Relaxed structures: I-42d CuInS2(110) on F-43m BeTe(110)

1 cell of CuInS2(110) on 2 of BeTe(110), with [1-1-1] along [1-1-2]; the film is strained by +2.7% and +1.7% in the plane and −1.9% along its normal. The learned potential PET-MAD placed the film on the substrate, for up to three pairs of terminations. DFT then relaxed up to 6 Å on each side of the interface, with the rest of the substrate held and the rest of the film rigid, and the same atoms of each slab alone.

The interface (20 Be, 12 Cu, 12 In, 24 S and 20 Te atoms), relaxed in r2SCAN+rVV10:
88
Lattice="3.9915 5.6448 0 -3.9915 5.6448 0 0 0 56" pbc="T T F"
Te 0.005 1.301 7.455
Te 0.005 6.946 7.455
Be -1.991 8.058 8.095
Be 2.001 8.058 8.095
Be 0.002 0.013 9.536
Be 0.002 5.658 9.536
Te -1.993 4.237 9.618
Te 1.998 4.237 9.618
Te 0.002 1.399 11.583
Te 0.002 7.044 11.583
Be -1.994 8.457 11.609
Be 1.998 8.457 11.609
Be 0 0 13.579
Te -1.996 4.234 13.579
Te 1.996 4.234 13.579
Be 0 5.645 13.579
Te 0 1.411 15.575
Be -1.996 2.822 15.575
Be 1.996 2.822 15.575
Te 0 7.056 15.575
Be 0 0 17.571
Te -1.996 4.234 17.571
Te 1.996 4.234 17.571
Be 0 5.645 17.571
Te 0 1.411 19.567
Be -1.996 2.822 19.567
Be 1.996 2.822 19.567
Te 0 7.056 19.567
Te -2.001 4.236 21.547
Te 1.99 4.245 21.53
Be 0.002 0.004 21.569
Be -0.012 5.647 21.564
Be -2 2.846 23.545
Be 1.979 2.798 23.472
Te -0.015 1.408 23.576
Te -0.007 7.063 23.567
Te 1.98 4.287 25.402
Te -2.014 4.188 25.548
Be -0.078 5.641 25.589
Be -3.952 5.662 25.644
S -0.146 1.034 27.441
S 0.079 6.782 27.356
In -2.104 8.085 27.473
Cu 2.02 8.086 27.467
S -2.173 3.888 29.266
In -0.059 5.21 29.349
Cu -0.061 10.914 29.273
S 2.062 3.894 29.484
S 0.046 1.054 31.123
S -0.176 6.709 31.338
Cu -2.072 8.056 31.262
In 1.939 8.058 31.265
S 1.823 3.891 33.051
Cu -0.062 5.256 33.157
In -0.062 10.893 33.156
S -1.946 3.895 33.264
S 0.05 6.717 34.957
In -2.058 8.069 35.065
Cu 1.934 8.079 35.063
S -0.173 1.069 35.17
S -2.169 3.891 36.865
In -0.063 5.248 36.97
Cu -0.062 10.901 36.972
S 2.045 3.895 37.079
S 0.05 1.072 38.772
Cu -2.057 8.079 38.878
In 1.933 8.069 38.88
S -0.173 6.713 38.985
S 1.823 3.891 40.68
Cu -0.062 5.256 40.786
In -0.062 10.893 40.785
S -1.946 3.895 40.893
S 0.05 6.717 42.586
In -2.058 8.069 42.694
Cu 1.934 8.079 42.692
S -0.173 1.069 42.799
S -2.162 3.891 44.482
In -0.078 5.269 44.612
Cu -0.045 10.897 44.635
S 2.036 3.915 44.696
S 0.126 1.139 46.383
In 1.99 8.043 46.499
S -0.184 6.791 46.594
Cu -2.032 8.287 46.645
Cu -0.04 4.917 47.832
In -0.193 10.473 47.85
S -1.982 3.907 48.456
S 1.756 3.841 48.572

The strained slab of I-42d CuInS2(110) alone (12 Cu, 12 In and 24 S atoms), relaxed in r2SCAN+rVV10:
48
Lattice="3.9915 5.6448 0 -3.9915 5.6448 0 0 0 34.56" pbc="T T F"
S -0.275 1.029 6.641
S 0.003 6.735 6.735
In -2.205 7.652 7.33
Cu 1.927 7.756 7.353
Cu -0.03 11.086 8.539
S -2.188 3.97 8.611
In -0.02 5.231 8.7
S 2.107 3.96 8.808
S 0.034 1.097 10.501
Cu -2.055 8.097 10.573
In 1.908 8.09 10.6
S -0.183 6.716 10.72
S 1.811 3.897 12.406
Cu -0.073 5.262 12.512
In -0.074 10.898 12.511
S -1.958 3.9 12.62
S 0.039 6.723 14.312
In -2.07 8.075 14.42
Cu 1.923 8.085 14.419
S -0.185 1.074 14.526
S -2.18 3.897 16.221
In -0.074 5.254 16.326
Cu -0.073 10.907 16.327
S 2.034 3.9 16.434
S 0.039 1.078 18.127
Cu -2.069 8.085 18.233
In 1.922 8.075 18.235
S -0.185 6.719 18.34
S 1.811 3.897 20.035
Cu -0.073 5.262 20.142
In -0.074 10.898 20.14
S -1.958 3.9 20.249
S 0.039 6.723 21.941
In -2.07 8.075 22.049
Cu 1.923 8.085 22.048
S -0.185 1.074 22.155
S -2.173 3.896 23.837
In -0.09 5.274 23.968
Cu -0.057 10.903 23.99
S 2.024 3.921 24.051
S 0.114 1.145 25.738
S -0.196 6.797 25.95
In 1.979 8.049 25.855
Cu -2.043 8.293 26
Cu -0.051 4.923 27.187
In -0.204 10.478 27.205
S -1.993 3.913 27.811
S 1.744 3.847 27.927
